Relaxed structures: CaZrSeO6

Biaxial strain was applied to CaZrSeO6 in the (11-20) plane. Positive strain is tensile. Indices refer to the conventional cell of the ordered crystal (P312). The atoms and the rest of the lattice relaxed, so that the only stress is the imposed one.

CaZrSeO6 (P312), relaxed in HSE06 (VASP):
{"group": "P312", "cell": {"a": 5.199, "c": 4.959}, "sites": [["Ca", "1a", 0, 0, 0], ["O", "6l", 0.3918, 0.0417, 0.7064], ["Se", "1f", "2/3", "1/3", 0.5], ["Zr", "1d", "1/3", "2/3", 0.5]]}

CaZrSeO6 (P312), -1.6% biaxial strain in the (11-20) plane, relaxed in HSE06 (VASP):
{"group": "C2", "cell": {"a": 5.26, "b": 8.863, "c": 4.879, "beta": 90.36}, "sites": [["Ca", "2a", 0, 0.0012, 0], ["O", "4c", 0.1293, 0.4796, 0.7095], ["O", "4c", 0.1554, 0.194, 0.7078], ["O", "4c", 0.2206, 0.8251, 0.7102], ["Se", "2b", 0, 0.3325, 0.5], ["Zr", "2b", 0, 0.669, 0.5]]}

CaZrSeO6 (P312), -1.6% biaxial strain in the (11-20) plane, relaxed in PBEsol (VASP):
{"group": "C2", "cell": {"a": 5.278, "b": 8.886, "c": 4.833, "beta": 90.42}, "sites": [["Ca", "2a", 0, 0.0008, 0], ["O", "4c", 0.1307, 0.4811, 0.7145], ["O", "4c", 0.1572, 0.1925, 0.7125], ["O", "4c", 0.218, 0.8252, 0.715], ["Se", "2b", 0, 0.3325, 0.5], ["Zr", "2b", 0, 0.6691, 0.5]]}

CaZrSeO6 (P312), -1.6% biaxial strain in the (11-20) plane, relaxed in r2SCAN (VASP):
{"group": "C2", "cell": {"a": 5.282, "b": 8.895, "c": 4.853, "beta": 90.42}, "sites": [["Ca", "2a", 0, 0.0007, 0], ["O", "4c", 0.1302, 0.4801, 0.7125], ["O", "4c", 0.156, 0.1933, 0.7106], ["O", "4c", 0.2197, 0.8254, 0.7132], ["Se", "2b", 0, 0.3325, 0.5], ["Zr", "2b", 0, 0.6691, 0.5]]}

CaZrSeO6 (P312), -0.8% biaxial strain in the (11-20) plane, relaxed in HSE06 (VASP):
{"group": "C2", "cell": {"a": 5.229, "b": 8.935, "c": 4.919, "beta": 90.17}, "sites": [["Ca", "2a", 0, 0.0007, 0], ["O", "4c", 0.1292, 0.4794, 0.7079], ["O", "4c", 0.1548, 0.1949, 0.7071], ["O", "4c", 0.2186, 0.825, 0.7083], ["Se", "2b", 0, 0.3329, 0.5], ["Zr", "2b", 0, 0.6678, 0.5]]}

CaZrSeO6 (P312), -0.8% biaxial strain in the (11-20) plane, relaxed in PBEsol (VASP):
{"group": "C2", "cell": {"a": 5.246, "b": 8.959, "c": 4.872, "beta": 90.2}, "sites": [["Ca", "2a", 0, 0.0005, 0], ["O", "4c", 0.1306, 0.4808, 0.7128], ["O", "4c", 0.1564, 0.1935, 0.7119], ["O", "4c", 0.2159, 0.8251, 0.7132], ["Se", "2b", 0, 0.3329, 0.5], ["Zr", "2b", 0, 0.6679, 0.5]]}

CaZrSeO6 (P312), -0.8% biaxial strain in the (11-20) plane, relaxed in r2SCAN (VASP):
{"group": "C2", "cell": {"a": 5.251, "b": 8.968, "c": 4.893, "beta": 90.2}, "sites": [["Ca", "2a", 0, 0.0004, 0], ["O", "4c", 0.1301, 0.4799, 0.7109], ["O", "4c", 0.1552, 0.1943, 0.71], ["O", "4c", 0.2176, 0.8253, 0.7113], ["Se", "2b", 0, 0.3329, 0.5], ["Zr", "2b", 0, 0.6679, 0.5]]}

CaZrSeO6 (P312), +0.8% biaxial strain in the (11-20) plane, relaxed in HSE06 (VASP):
{"group": "C2", "cell": {"a": 5.169, "b": 9.079, "c": 4.999, "beta": 90.15}, "sites": [["Ca", "2a", 0, 0.0009, 0], ["O", "4c", 0.129, 0.521, 0.295], ["O", "4c", 0.1538, 0.8031, 0.2943], ["O", "4c", 0.2149, 0.1751, 0.2955], ["Se", "2b", 0, 0.6662, 0.5], ["Zr", "2b", 0, 0.3345, 0.5]]}

CaZrSeO6 (P312), +0.8% biaxial strain in the (11-20) plane, relaxed in PBEsol (VASP):
{"group": "C2", "cell": {"a": 5.182, "b": 9.103, "c": 4.951, "beta": 90.19}, "sites": [["Ca", "2a", 0, 0.0007, 0], ["O", "4c", 0.1305, 0.5195, 0.2902], ["O", "4c", 0.155, 0.8046, 0.2894], ["O", "4c", 0.2117, 0.1751, 0.2906], ["Se", "2b", 0, 0.6662, 0.5], ["Zr", "2b", 0, 0.3345, 0.5]]}

CaZrSeO6 (P312), +0.8% biaxial strain in the (11-20) plane, relaxed in r2SCAN (VASP):
{"group": "C2", "cell": {"a": 5.188, "b": 9.112, "c": 4.972, "beta": 90.19}, "sites": [["Ca", "2a", 0, 0.0006, 0], ["O", "4c", 0.1299, 0.5205, 0.2921], ["O", "4c", 0.1539, 0.8039, 0.2913], ["O", "4c", 0.2135, 0.1749, 0.2925], ["Se", "2b", 0, 0.6662, 0.5], ["Zr", "2b", 0, 0.3345, 0.5]]}

CaZrSeO6 (P312), +1.6% biaxial strain in the (11-20) plane, relaxed in HSE06 (VASP):
{"group": "C2", "cell": {"a": 5.139, "b": 9.151, "c": 5.038, "beta": 90.28}, "sites": [["Ca", "2a", 0, 0.0022, 0], ["O", "4c", 0.1289, 0.5211, 0.2964], ["O", "4c", 0.1535, 0.802, 0.2951], ["O", "4c", 0.2131, 0.1751, 0.2973], ["Se", "2b", 0, 0.6657, 0.5], ["Zr", "2b", 0, 0.3355, 0.5]]}

CaZrSeO6 (P312), +1.6% biaxial strain in the (11-20) plane, relaxed in PBEsol (VASP):
{"group": "C2", "cell": {"a": 5.15, "b": 9.175, "c": 4.99, "beta": 90.36}, "sites": [["Ca", "2a", 0, 0.0016, 0], ["O", "4c", 0.1305, 0.5197, 0.2917], ["O", "4c", 0.1546, 0.8037, 0.2901], ["O", "4c", 0.2097, 0.1751, 0.2924], ["Se", "2b", 0, 0.6657, 0.5], ["Zr", "2b", 0, 0.3357, 0.5]]}

CaZrSeO6 (P312), +1.6% biaxial strain in the (11-20) plane, relaxed in r2SCAN (VASP):
{"group": "C2", "cell": {"a": 5.156, "b": 9.185, "c": 5.011, "beta": 90.37}, "sites": [["Ca", "2a", 0, 0.0015, 0], ["O", "4c", 0.1297, 0.5207, 0.2935], ["O", "4c", 0.1534, 0.8029, 0.292], ["O", "4c", 0.2115, 0.1749, 0.2944], ["Se", "2b", 0, 0.6658, 0.5], ["Zr", "2b", 0, 0.3356, 0.5]]}

CaZrSeO6 (P312), +1.6% biaxial strain in the (11-20) plane, other dimensions held, relaxed in HSE06 (VASP):
{"group": "C2", "cell": {"a": 5.2, "b": 9.151, "c": 5.038, "beta": 90.0}, "sites": [["Ca", "2a", 0, 0.9986, 0], ["O", "4c", 0.1284, 0.479, 0.7031], ["O", "4c", 0.155, 0.1977, 0.7039], ["O", "4c", 0.2158, 0.8244, 0.7027], ["Se", "2b", 0, 0.3339, 0.5], ["Zr", "2b", 0, 0.6655, 0.5]]}

CaZrSeO6 (P312), +1.6% biaxial strain in the (11-20) plane, other dimensions held, relaxed in PBEsol (VASP):
{"group": "C2", "cell": {"a": 5.214, "b": 9.175, "c": 4.99, "beta": 90.0}, "sites": [["Ca", "2a", 0, 0.9989, 0], ["O", "4c", 0.1301, 0.4805, 0.7078], ["O", "4c", 0.1564, 0.196, 0.7088], ["O", "4c", 0.2126, 0.8244, 0.7074], ["Se", "2b", 0, 0.3338, 0.5], ["Zr", "2b", 0, 0.6654, 0.5]]}

CaZrSeO6 (P312), +1.6% biaxial strain in the (11-20) plane, other dimensions held, relaxed in r2SCAN (VASP):
{"group": "C2", "cell": {"a": 5.219, "b": 9.185, "c": 5.011, "beta": 90.0}, "sites": [["Ca", "2a", 0, 0.999, 0], ["O", "4c", 0.1294, 0.4795, 0.706], ["O", "4c", 0.1552, 0.1968, 0.7069], ["O", "4c", 0.2145, 0.8246, 0.7055], ["Se", "2b", 0, 0.3338, 0.5], ["Zr", "2b", 0, 0.6654, 0.5]]}
